Relaxed structures: amorphous SiO2/HfO2 with an oxide layer of 50% Be and 50% W

Each slab has the added oxide between SiO2 below and HfO2 above. Learned potentials melted, quenched and relaxed it. DFT then relaxed only its middle, for up to 12 steps.

A slab (Be4Hf24O112Si24W4), relaxed in r2SCAN:
168
Lattice="10.5 0 0 0 10.5 0 0 0 29" pbc="T T F"
O 3.506 0.895 5.091
O 6.03 0.002 5.218
O 0.724 1.404 5.241
O 8.492 1.073 5.319
O 3.828 8.836 5.53
Si 4.524 10.298 5.754
Si 2.151 1.126 5.974
Si 9.848 1.529 6.098
O 7.426 4.479 6.147
O 1.508 7.546 6.091
Si 7.138 0.727 6.164
O 4.62 3.964 6.203
O 1.972 4.996 6.3
O 9.909 5.659 6.381
O 9.697 3.078 6.505
Si 2.565 8.672 6.574
O 6.497 2.115 6.734
O 1.912 10.171 6.696
Si 6.124 3.7 6.806
Si 0.924 6.165 6.765
O 2.488 2.455 6.87
Si 3.104 3.962 6.87
Si 8.919 4.444 6.853
O 7.571 10.186 7.347
O 4.598 0.019 7.392
O 9.974 0.565 7.411
O 3.237 8.404 8.049
Si 8.942 10.105 8.229
O 6.092 4.233 8.349
O 3.309 4.565 8.335
O 0.801 6.593 8.334
O 8.658 4.427 8.472
O 9.435 8.549 8.464
Si 4.135 9.627 8.677
Si 7.33 4.252 9.316
Si 10.328 7.479 9.296
O 5.409 9.1 9.529
O 8.857 0.245 9.762
Si 3.537 3.773 9.761
O 3.192 10.363 9.786
O 2.22 2.849 9.886
O 7.399 2.786 9.949
O 4.757 2.719 10.043
O 7.091 5.462 10.346
O 9.441 6.532 10.281
O 0.713 8.334 10.32
O 6.372 0.694 10.759
Si 6.111 2.255 10.783
O 0.142 1.79 10.877
O 3.606 4.813 11.007
Si 5.889 9.669 10.993
Si 9.396 0.83 11.202
Si 8.428 5.729 11.216
Si 1.591 2.321 11.276
Si 3.139 10.227 11.422
O 1.596 6.282 11.627
O 6.969 8.704 11.607
O 8.886 4.248 11.709
Si 1.264 7.854 11.764
O 2.448 1.101 11.931
O 2.43 8.913 12.02
O 4.629 9.957 11.975
Si 2.453 5.021 12.132
O 9.831 10.086 12.125
O 6.353 3.01 12.234
O 8.54 1.726 12.303
O 1.602 3.636 12.263
Si 7.965 3.206 12.612
O 8.034 6.453 12.614
Be 7.696 8.004 12.673
O 0.291 7.933 13.047
Si 9.942 9.254 13.508
O 3.048 5.477 13.576
O 8.471 8.623 13.844
O 3.968 2.721 13.937
Be 8.098 5.541 13.914
O 7.908 3.976 14.055
O 5.445 5.103 14.367
Be 5.167 3.546 14.451
O 4.195 7.804 14.648
O 0.029 10.009 14.767
O 4.914 0.435 15.039
O 2.25 0.675 15.008
W 4.017 6.165 15.037
O 0.066 4.621 15.122
O 7.889 6.274 15.211
Be 8.271 7.874 15.271
W 3.44 1.814 15.419
O 6.885 8.727 15.698
O 5.439 3.194 15.958
O 2.498 5.878 16.11
O 2.264 3.142 16.151
Hf 6.739 4.884 16.21
O 9.456 8.108 16.287
W 5.844 10.014 16.279
W 1.054 4.725 16.496
O 5.142 6.119 16.629
Hf 0.497 9.607 16.696
O 6.801 0.703 17.145
O 3.827 1.387 17.272
O 2.227 9.104 17.405
O 4.892 9.134 17.53
O 0.162 5.922 17.559
O 0.503 0.78 17.826
O 7.376 6.087 17.814
O 0.535 3.529 17.891
O 7.05 3.648 17.88
Hf 9.093 7.296 18.093
Hf 5.394 2.505 18.256
Hf 2.064 2.142 18.399
O 3.627 3.684 18.473
Hf 5.757 7.328 18.471
O 10.262 8.83 18.557
O 7.506 8.521 18.652
O 3.754 7.054 18.821
Hf 3.273 9.113 19.147
O 5.636 0.939 19.412
O 2.366 0.49 19.519
Hf 0.185 4.608 19.711
Hf 7.384 4.646 19.675
O 9.093 5.991 19.735
Hf 3.731 5.217 19.804
Hf 7.029 10.152 19.783
Hf 0.365 10.256 19.773
O 5.755 5.965 19.899
O 8.911 0.188 19.974
O 1.831 5.626 19.951
O 1.56 2.972 20.142
O 5.597 3.451 20.084
O 5.365 8.714 20.073
O 8.93 3.418 20.172
O 1.722 8.606 20.214
O 7.141 4.45 21.791
O 0.151 4.45 21.794
O 3.636 4.451 21.795
O 0.15 9.702 21.798
O 3.645 9.7 21.802
O 7.149 9.7 21.804
O 0.151 1.924 21.997
O 3.648 1.923 21.995
O 7.152 1.925 21.992
O 0.144 7.176 21.99
O 3.644 7.175 21.996
O 7.146 7.174 21.987
Hf 1.899 3.041 22.283
Hf 5.398 3.04 22.276
Hf 8.902 3.039 22.279
Hf 1.894 8.292 22.283
Hf 5.396 8.292 22.286
Hf 8.896 8.292 22.282
Hf 0.15 0.453 23.386
Hf 3.65 0.455 23.386
Hf 7.151 0.457 23.386
Hf 0.144 5.706 23.38
Hf 3.642 5.702 23.38
Hf 7.143 5.704 23.375
O 5.391 4.411 23.745
O 8.895 4.414 23.746
O 1.901 1.604 23.813
O 5.402 1.604 23.806
O 8.9 1.605 23.813
O 1.895 4.412 23.757
O 1.891 6.854 23.81
O 5.396 6.852 23.808
O 8.892 6.854 23.807
O 1.897 9.661 23.758
O 5.399 9.662 23.759
O 8.904 9.661 23.756

A slab (Be4Hf24O112Si24W4), relaxed in r2SCAN:
168
Lattice="10.5 0 0 0 10.5 0 0 0 29" pbc="T T F"
O 4.682 3.587 5.124
O 3.889 1.062 5.208
O 7.399 4.626 5.236
O 5.248 6.187 5.201
O 4.439 8.883 5.298
O 0.279 1.008 5.64
O 2.062 2.992 5.56
Si 5.783 4.693 5.619
Si 3.622 2.554 5.847
O 9.86 3.636 5.812
O 8.658 9.953 5.896
O 9.553 6.292 5.97
Si 5.192 7.603 5.996
Si 4.602 10.347 6.005
Si 0.587 2.57 6.132
Si 8.778 4.847 6.136
O 6.201 0.14 6.173
O 6.732 8.081 6.273
O 0.325 8.695 6.407
Si 10.162 10.208 6.438
Si 7.301 9.563 6.675
Si 10.303 7.266 7.061
O 5.727 4.439 7.211
O 4.367 7.405 7.366
O 3.867 2.398 7.466
O 4.069 10.345 7.55
O 0.714 2.523 7.748
O 8.222 4.952 7.683
O 1.017 6.368 7.677
O 10.142 0.188 7.992
O 9.318 7.638 8.305
O 7.586 9.566 8.278
Si 6.739 4.906 8.369
Si 4.22 1.172 8.492
Si 10.347 1.604 8.759
Si 4.479 6.776 8.839
O 8.873 2.261 8.941
O 3.22 5.768 9.047
O 5.965 6.164 9.005
O 5.687 1.242 9.222
Si 1.617 6.003 9.175
Si 8.481 8.639 9.265
O 6.781 3.818 9.511
O 3.164 1.094 9.717
O 4.419 7.975 9.929
Si 8.098 3.111 10.071
O 0.996 4.767 10.062
O 1.337 7.27 10.133
O 0.53 1.513 10.179
O 7.573 7.757 10.27
O 9.453 9.449 10.263
O 9.039 4.242 10.692
Si 6.15 1.254 10.808
O 7.454 2.165 11.187
O 1.236 9.61 11.17
Si 3.499 0.934 11.305
Si 0.007 4.409 11.314
O 6.674 10.343 11.329
Si 1.655 8.101 11.463
Si 4.4 8.405 11.484
O 4.836 1.811 11.613
O 3.978 9.935 11.64
Si 0.691 1.539 11.778
Si 10.091 9.438 11.769
Si 7.338 7.761 11.862
O 3.064 7.659 12.116
O 2.243 1.374 12.207
O 0.357 3.079 12.169
O 5.765 8.028 12.26
O 10.113 0.463 12.434
O 10.314 5.547 12.457
O 7.655 6.35 12.509
O 8.433 8.95 12.495
Be 7.619 10.332 12.5
O 0.355 8.001 12.553
Be 8.922 5.95 13.099
Be 0.315 6.679 13.511
O 7.501 0.673 13.796
O 1.615 6.318 14.403
O 9.446 6.586 14.436
O 5.293 2.142 14.823
W 6.362 0.863 15.154
O 5.408 9.848 15.338
O 1.287 3.779 15.575
O 1.265 9.388 15.817
W 1.644 5.402 15.921
O 7.727 8.725 15.989
Hf 8.725 7.12 16.19
O 3.788 8.21 16.242
Hf 5.842 8.258 16.595
O 3.265 5.512 16.72
O 6.961 6.34 16.672
O 7.155 1.211 16.767
O 0.155 6.139 16.842
W 2.455 9.144 17.024
O 3.301 0.098 17.66
O 2.166 7.606 18.218
O 6.012 9.384 18.241
O 1.124 1.907 18.416
O 5.189 7.074 18.393
O 8.794 7.193 18.377
O 8.977 1.849 18.608
O 8.703 4.656 18.577
O 1.108 9.797 18.552
Hf 7.093 0.659 18.701
O 5.26 4.516 18.656
O 1.667 4.809 18.673
O 8.943 9.961 18.664
Hf 3.561 5.809 18.775
Hf 6.925 5.808 18.764
O 5.203 1.356 18.872
Hf 10.372 5.833 18.882
Be 3.774 0.712 19.127
W 10.438 0.76 19.128
O 3.279 2.012 20.03
Hf 1.724 3.233 20.043
Hf 5.291 8.479 20.009
Hf 8.734 8.498 20.035
Hf 5.157 3.031 20.053
Hf 8.676 3.284 20.113
Hf 1.834 8.55 20.074
O 7.048 2.105 20.22
O 7.009 7.284 20.19
O 0.101 7.367 20.174
O 3.508 7.276 20.295
O 3.595 9.871 20.284
O 3.456 4.508 20.489
O 10.433 4.538 20.522
O 7.044 4.599 20.528
O 7.017 9.826 20.515
O 10.499 1.937 20.604
O 0.001 9.911 20.607
O 1.751 3.432 22.182
O 5.25 3.432 22.182
O 8.745 3.434 22.185
O 1.76 8.682 22.179
O 5.262 8.682 22.183
O 8.756 8.684 22.179
O 1.753 0.711 22.372
O 5.255 0.71 22.379
O 8.753 0.714 22.376
O 1.754 5.961 22.376
O 5.257 5.961 22.378
O 8.755 5.961 22.377
Hf 0.003 4.848 22.665
Hf 3.504 4.848 22.663
Hf 7.004 4.846 22.666
Hf 0.003 10.099 22.658
Hf 3.504 10.097 22.662
Hf 7.005 10.097 22.665
Hf 1.751 2.183 23.765
Hf 5.251 2.185 23.768
Hf 8.751 2.184 23.769
Hf 1.757 7.435 23.764
Hf 5.259 7.434 23.769
Hf 8.758 7.435 23.766
O 3.499 3.482 24.14
O 6.994 3.479 24.143
O 10.496 3.479 24.139
O 0.007 8.73 24.131
O 3.509 8.733 24.14
O 7.01 8.731 24.142
O 0.003 1.036 24.189
O 3.498 1.04 24.188
O 7.002 1.037 24.193
O 0.008 6.288 24.192
O 3.506 6.291 24.188
O 7.008 6.287 24.194

A slab (Be4Hf24O112Si24W4), relaxed in r2SCAN:
168
Lattice="10.5 0 0 0 10.5 0 0 0 29" pbc="T T F"
O 6.951 3.549 5.144
O 6.337 0.711 5.213
O 4.456 2.57 5.514
O 8.089 6.135 5.469
O 9.718 8.455 5.526
Si 6.037 2.273 5.655
O 7.079 8.586 5.696
O 1.895 8.942 5.678
O 0.237 0.528 5.821
Si 7.242 4.876 6.116
Si 8.378 7.651 6.061
Si 0.393 9.435 6.12
Si 6.135 9.835 6.135
O 2.039 2.406 6.151
O 3.613 6.975 6.205
O 4.548 9.423 6.185
O 5.799 5.492 6.51
Si 3.227 8.515 6.533
O 9.952 2.892 6.642
Si 0.662 1.818 6.727
Si 3.451 2.865 6.77
O 3.433 4.455 7.052
Si 4.321 5.8 7.076
O 6.229 2.314 7.253
O 8.01 4.345 7.46
O 8.595 7.397 7.649
O 6.647 10.227 7.632
O 0.296 9.447 7.733
Si 8.977 3.139 7.924
O 2.76 8.645 8.107
O 3.767 2.085 8.187
Si 6.831 1.205 8.253
O 0.946 1.65 8.337
O 8.358 1.677 8.355
O 4.397 6.359 8.572
Si 1.286 8.733 8.794
O 0.512 7.299 8.971
Si 9.386 7.267 9.039
O 9.873 3.443 9.269
O 5.75 1.208 9.472
O 6.248 8.103 9.621
Si 4.274 1.833 9.692
Si 0.626 2.495 9.725
O 8.926 5.927 9.84
Si 5.303 6.775 9.838
O 8.86 8.552 9.872
O 6.3 5.488 10.233
O 1.446 9.394 10.238
O 3.199 0.84 10.45
O 4.452 3.163 10.517
O 7.568 0.261 10.55
O 1.679 3.463 10.553
O 0.498 1.261 10.77
Si 7.768 5.605 10.91
W 7.361 9.12 10.853
Si 1.777 0.277 11.018
O 4.32 7.144 11.079
O 7.559 7.012 11.744
Be 4.643 3.652 11.86
Si 1.832 3.885 12.145
O 8.358 4.601 12.074
O 5.857 8.999 12.086
O 8.642 9.165 12.369
O 0.703 4.962 12.46
Si 4.659 7.937 12.472
O 1.823 0.008 12.603
O 3.389 4.367 12.623
Be 9.785 5.255 12.706
O 5.825 3.728 12.86
Si 8.353 7.723 12.968
O 1.64 2.572 13.117
O 3.404 8.654 13.161
Be 7.354 3.97 13.307
O 9.371 6.588 13.545
O 4.978 6.773 13.555
Si 2.312 9.615 13.847
Hf 4.87 4.959 14.117
O 7.366 7.905 14.222
O 8.012 2.812 14.332
O 7.045 5.236 14.361
O 1.026 8.9 14.534
Si 1.306 2.385 14.685
O 0.299 3.622 14.993
O 3.055 10.481 15.066
O 0.597 1.013 15.21
W 8.095 6.564 15.337
O 5.995 1.416 15.381
O 2.595 2.64 15.657
Hf 10.242 9.742 15.795
W 7.471 2.088 15.877
O 9.306 5.345 15.995
O 4.504 4.671 16.117
O 9.029 7.97 16.114
O 8.429 0.402 16.321
Si 10.195 4.042 16.403
O 6.733 6.513 16.522
O 6.897 3.764 16.639
W 2.93 0.679 16.834
Be 5.877 4.963 16.872
O 9.214 2.937 17.052
O 4.305 1.685 17.369
Hf 3.019 3.759 17.506
O 0.838 4.441 17.501
O 0.621 9.494 17.462
O 3.353 9.733 17.667
O 1.754 1.718 17.922
O 6.345 8.909 18.047
O 6.985 1.762 18.086
O 3.053 5.496 18.342
O 6.093 5.319 18.419
Hf 7.814 10.384 18.379
Hf 7.432 7.164 18.451
Hf 7.84 3.792 18.592
O 8.849 5.663 18.702
O 8.822 8.555 18.923
O 9.512 0.493 19.201
O 4.143 3.446 19.215
Hf 0.237 9.035 19.422
Hf 5.323 1.827 19.532
Hf 0.256 5.193 19.479
Hf 0.437 1.861 19.572
O 9.525 3.415 19.623
Hf 4.98 9.032 19.644
Hf 4.531 5.584 19.691
O 4.154 0.292 19.838
O 0.846 7.122 19.838
O 3.882 7.433 19.829
O 6.691 0.091 20.049
O 1.351 0.088 20.102
O 6.677 3.399 20.12
O 1.483 3.654 20.052
O 6.474 7.2 20.115
O 0.16 1.877 21.689
O 5.408 1.878 21.696
O 0.16 5.378 21.69
O 5.409 5.377 21.696
O 0.16 8.877 21.691
O 5.41 8.877 21.695
O 2.687 1.872 21.891
O 7.935 1.873 21.891
O 2.687 5.373 21.889
O 7.936 5.373 21.89
O 2.688 8.873 21.887
O 7.938 8.872 21.892
Hf 1.575 0.122 22.175
Hf 6.824 0.121 22.18
Hf 1.575 3.623 22.174
Hf 6.823 3.623 22.18
Hf 1.574 7.122 22.174
Hf 6.824 7.123 22.18
Hf 4.16 1.871 23.28
Hf 9.412 1.872 23.275
Hf 4.159 5.372 23.28
Hf 9.411 5.372 23.276
Hf 4.159 8.871 23.279
Hf 9.412 8.871 23.277
O 0.207 0.126 23.648
O 0.207 3.624 23.646
O 0.208 7.125 23.648
O 3.015 0.122 23.702
O 5.455 0.124 23.652
O 8.267 0.122 23.703
O 3.014 3.623 23.702
O 5.456 3.624 23.654
O 8.267 3.623 23.702
O 3.014 7.122 23.701
O 5.455 7.125 23.654
O 8.266 7.122 23.704

A slab (Be4Hf24O112Si24W4), relaxed in r2SCAN:
168
Lattice="10.5 0 0 0 10.5 0 0 0 29" pbc="T T F"
O 7.549 8.555 5.137
O 9.002 6.321 5.318
O 10.416 8.448 5.273
O 5.518 10.246 5.481
O 6.22 2.295 5.668
Si 8.935 7.883 5.678
O 3.552 1.296 5.778
O 8.865 1.651 5.861
O 2.024 6.709 5.93
O 2.268 9.375 5.89
O 0.997 1.225 6.006
O 8.237 4.099 6.128
O 0.493 4.634 6.076
Si 5.123 1.172 6.158
Si 1.264 8.144 6.177
Si 6.49 9.203 6.215
Si 9.44 5.14 6.346
Si 2.34 0.419 6.412
Si 7.66 2.62 6.38
Si 10.136 1.412 6.831
Si 1.809 5.321 6.797
O 3.163 4.462 7.099
O 5.609 8.139 7.071
O 8.773 8.165 7.286
O 7.305 10.165 7.264
O 9.89 0.076 7.71
O 0.75 8.021 7.726
O 5.156 1.197 7.796
O 9.471 5.821 7.824
O 10.246 2.674 7.86
O 2.434 0.303 8.022
O 7.465 2.416 7.984
Si 8.641 9.618 7.988
O 1.423 5.681 8.35
O 5.323 3.706 8.496
Si 4.047 4.688 8.491
O 4.529 6.225 8.502
Si 0.167 6.698 8.522
Si 5.025 7.752 8.547
Si 6.013 2.256 8.693
O 3.753 8.69 8.963
Si 2.881 9.959 9.294
Si 10.24 2.539 9.573
O 8.292 9.524 9.571
O 6.147 7.979 9.677
O 3.319 4.448 9.891
O 10.277 7.11 10.033
O 1.567 9.405 10.038
O 0.046 1.038 10.218
O 6.325 1.967 10.214
O 8.891 3.042 10.21
O 0.969 3.43 10.165
O 3.642 0.463 10.308
Be 7.474 2.882 10.626
Si 7.198 8.808 10.558
Si 2.306 3.833 10.944
Si 0.705 10.319 11.041
Si 9.694 7.726 11.414
O 8.079 7.755 11.419
O 6.44 9.785 11.6
O 3.023 2.607 11.72
O 10.203 9.249 11.745
Si 3.235 1.021 11.762
O 7.098 3.846 11.857
O 2.064 4.928 12.134
O 1.772 0.375 12.177
O 10.101 6.772 12.657
Si 6.015 0.235 12.835
O 4.437 0.646 12.783
O 7.011 1.52 12.899
W 7.71 3.207 13.379
O 9.377 2.497 13.523
Si 1.998 4.966 13.732
O 8.401 4.945 13.786
Si 9.707 5.865 13.924
O 0.468 4.919 14.249
O 2.634 6.381 14.324
O 6.259 10.074 14.296
Be 10.015 1.437 14.402
O 2.706 3.716 14.487
O 9.179 0.199 14.896
O 6.625 3.205 14.883
O 4.956 5.628 14.982
O 0.841 1.344 15.231
O 9.469 6.833 15.213
Hf 7.529 9.954 15.773
W 3.696 6.65 15.855
Hf 2.36 2.606 16.04
O 7.001 7.982 15.967
O 3.895 8.406 15.998
Hf 0.227 10.111 16.229
Hf 5.854 4.371 16.292
O 7.66 5.354 16.416
O 3.032 0.648 16.553
W 8.329 6.994 16.715
O 9.16 8.916 16.706
O 2.275 6.21 16.922
O 4.022 3.486 17.022
O 1.107 3.487 17.218
O 1.571 8.945 17.221
O 7.459 0.621 17.426
O 4.934 6.166 17.355
W 3.357 9.732 17.649
O 10.155 0.644 17.777
O 5.156 9.899 17.866
O 9.899 6.733 17.967
Be 8.745 1.459 18.063
O 6.269 3.584 18.135
O 9.113 3.025 18.343
O 7.335 7.023 18.416
Hf 1.684 6.847 18.742
O 3.379 8.022 18.791
Hf 0.49 3.431 19.028
O 2.781 0.063 19.121
Hf 4.293 3.793 19.107
O 2.619 2.738 19.299
O 3.309 5.544 19.316
Hf 5.078 6.886 19.305
Hf 6.665 10.406 19.312
Be 2.178 1.347 19.618
Hf 7.545 3.347 19.631
O 8.359 9.05 19.619
Hf 9.954 10.189 19.603
O 8.383 1.142 19.65
Hf 8.926 6.918 19.706
O 0.692 5.291 19.822
O 0.493 8.406 19.905
O 0.665 1.5 20.012
O 5.925 1.73 19.995
O 8.393 5.063 20.023
O 5.828 8.633 20.047
O 5.742 5.056 20.054
O 9.751 6.876 21.65
O 9.754 10.376 21.65
O 4.499 3.381 21.66
O 9.751 3.384 21.65
O 4.5 6.878 21.66
O 4.504 10.377 21.658
O 1.781 10.373 21.849
O 1.778 3.372 21.852
O 7.026 3.376 21.855
O 1.779 6.872 21.854
O 7.027 6.875 21.856
O 7.028 10.375 21.851
Hf 0.669 1.621 22.134
Hf 5.916 1.625 22.144
Hf 0.665 5.123 22.137
Hf 5.913 5.126 22.145
Hf 0.668 8.621 22.135
Hf 5.917 8.626 22.143
Hf 3.249 3.371 23.244
Hf 8.503 3.375 23.238
Hf 3.25 6.871 23.244
Hf 8.504 6.873 23.239
Hf 3.251 10.371 23.241
Hf 8.505 10.374 23.236
O 4.546 1.625 23.615
O 9.798 1.627 23.604
O 4.544 5.126 23.618
O 9.797 5.128 23.611
O 4.546 8.624 23.615
O 9.799 8.624 23.606
O 2.104 1.62 23.665
O 7.359 1.624 23.665
O 2.103 5.12 23.667
O 7.357 5.125 23.668
O 2.104 8.623 23.666
O 7.358 8.627 23.666

A slab (Be4Hf24O112Si24W4), relaxed in r2SCAN:
168
Lattice="10.5 0 0 0 10.5 0 0 0 29" pbc="T T F"
O 5.884 4.93 5.141
O 6.747 2.186 5.228
O 7.482 9.965 5.294
O 4.007 6.961 5.426
O 6.456 7.503 5.439
O 4.28 2.982 5.59
O 2.08 8.963 5.634
O 2.395 1.121 5.71
Si 5.82 3.424 5.797
O 1.711 3.65 5.793
O 1.597 6.34 5.763
Si 5.43 6.338 5.869
Si 7.099 0.85 6.094
Si 2.645 7.499 6.115
Si 7.484 8.54 6.105
Si 2.865 2.581 6.23
O 9.919 5.189 6.213
O 8.898 7.745 6.152
Si 1.023 4.974 6.405
Si 1.762 10.338 6.464
O 0.201 0.15 6.794
O 5.765 0.5 6.994
Si 9.241 6.435 7.042
O 8.332 1.097 7.114
O 6.34 3.605 7.338
O 5.428 6.012 7.484
O 7.943 5.783 7.734
O 2.886 7.628 7.72
O 7.07 8.876 7.653
O 3.097 2.569 7.83
Si 9.657 0.679 7.924
O 2.472 10.2 7.908
O 1.308 4.886 8.007
Si 6.574 5.019 8.121
O 10.321 6.966 8.164
Si 6.027 9.979 8.244
Si 3.154 8.936 8.642
O 10.076 2.051 8.718
O 4.735 9.194 8.772
O 9.401 9.954 8.964
Si 0.57 5.851 9.057
Si 3.336 2.414 9.396
O 6.63 0.075 9.677
O 4.551 1.439 9.69
O 6.548 5.09 9.706
O 9.913 5.143 9.914
O 1.921 1.954 10.038
Be 5.987 1.584 10.135
O 3.714 3.855 10.09
O 1.618 6.449 10.107
Si 0.334 1.92 10.211
O 2.583 8.809 10.163
O 6.973 2.669 10.423
Si 9.633 9.749 10.562
Si 1.531 7.851 10.917
O 0.033 8.44 10.889
O 10.458 0.553 10.999
Si 6.865 4.146 10.983
O 10.347 3.027 11.271
Si 6.657 9.924 11.261
Si 9.787 4.519 11.388
O 8.238 9.615 11.376
Si 4.087 3.92 11.661
O 5.726 8.729 11.713
O 8.227 4.583 11.798
O 6.117 0.787 12.046
O 5.593 4.432 11.974
O 3.982 2.438 12.299
O 3.007 4.921 12.327
O 1.931 7.364 12.437
O 0.261 5.285 12.467
Be 4.572 8.965 12.685
Si 1.765 5.788 12.831
O 3.828 10.273 12.808
Si 4.685 1.104 12.887
O 9.399 9.455 13.926
O 1.841 2.686 14.008
O 4.438 8.118 14.074
O 5.023 1.482 14.44
O 1.903 5.511 14.487
O 9.375 1.792 14.671
W 8.859 0.1 15.059
W 1.87 3.814 15.238
O 7.077 0.054 15.294
Be 9.512 2.855 15.736
W 4.65 8.123 15.822
O 0.258 3.689 15.993
O 6.268 7.596 16.074
Hf 5.63 1.184 16.247
O 3.097 3.232 16.441
O 3.556 6.827 16.471
O 4.298 9.895 16.45
O 5.948 3.044 16.671
O 9.503 10.176 16.68
O 8.554 2.968 16.944
Be 6.038 4.347 17.322
O 7.034 0.668 18.059
O 4.556 1.305 18.183
O 4.778 4.883 18.151
O 7.292 4.847 18.274
O 9.902 8.144 18.335
O 2.076 1.305 18.366
O 9.822 4.809 18.398
O 2.203 4.874 18.382
O 2.183 8.339 18.365
O 4.684 8.294 18.357
Hf 3.407 3.063 18.5
Hf 3.457 6.593 18.539
O 7.446 8.235 18.488
Hf 8.695 9.929 18.551
Hf 3.437 10.032 18.56
O 9.564 1.482 18.67
W 8.855 3.211 18.686
Hf 8.714 6.602 18.785
Hf 6.047 1.209 19.732
Hf 0.826 8.305 19.838
Hf 0.807 1.292 19.889
O 4.981 3.062 19.945
Hf 0.911 4.883 19.899
Hf 5.973 4.861 19.906
Hf 6.025 8.336 19.882
O 10.197 10.034 19.982
O 7.554 2.98 20.057
O 10.225 3.176 20.11
O 4.893 6.535 20.106
O 4.867 10.089 20.057
O 10.166 6.535 20.197
O 2.242 3.085 20.287
O 2.213 6.581 20.308
O 2.201 10.073 20.306
O 7.443 10.088 20.338
O 7.452 6.477 20.356
O 1.092 1.316 21.98
O 6.343 1.314 21.982
O 1.088 4.804 21.99
O 6.339 4.803 21.984
O 1.09 8.302 21.979
O 6.341 8.304 21.977
O 3.616 1.307 22.17
O 8.867 1.31 22.178
O 3.613 4.803 22.184
O 8.864 4.807 22.187
O 3.612 8.3 22.168
O 8.864 8.308 22.175
Hf 2.497 3.054 22.47
Hf 7.748 3.057 22.472
Hf 2.496 6.551 22.469
Hf 7.748 6.556 22.466
Hf 2.501 10.054 22.457
Hf 7.751 10.058 22.465
Hf 5.082 1.303 23.561
Hf 10.336 1.307 23.564
Hf 5.084 4.801 23.567
Hf 10.332 4.806 23.573
Hf 5.081 8.301 23.556
Hf 10.332 8.307 23.562
O 1.124 3.053 23.943
O 6.372 3.055 23.941
O 1.123 6.558 23.941
O 6.372 6.555 23.933
O 1.124 10.058 23.924
O 6.372 10.055 23.928
O 3.933 3.049 23.996
O 9.185 3.056 24
O 3.934 6.556 23.992
O 9.183 6.562 23.994
O 3.934 10.051 23.982
O 9.185 10.057 23.993
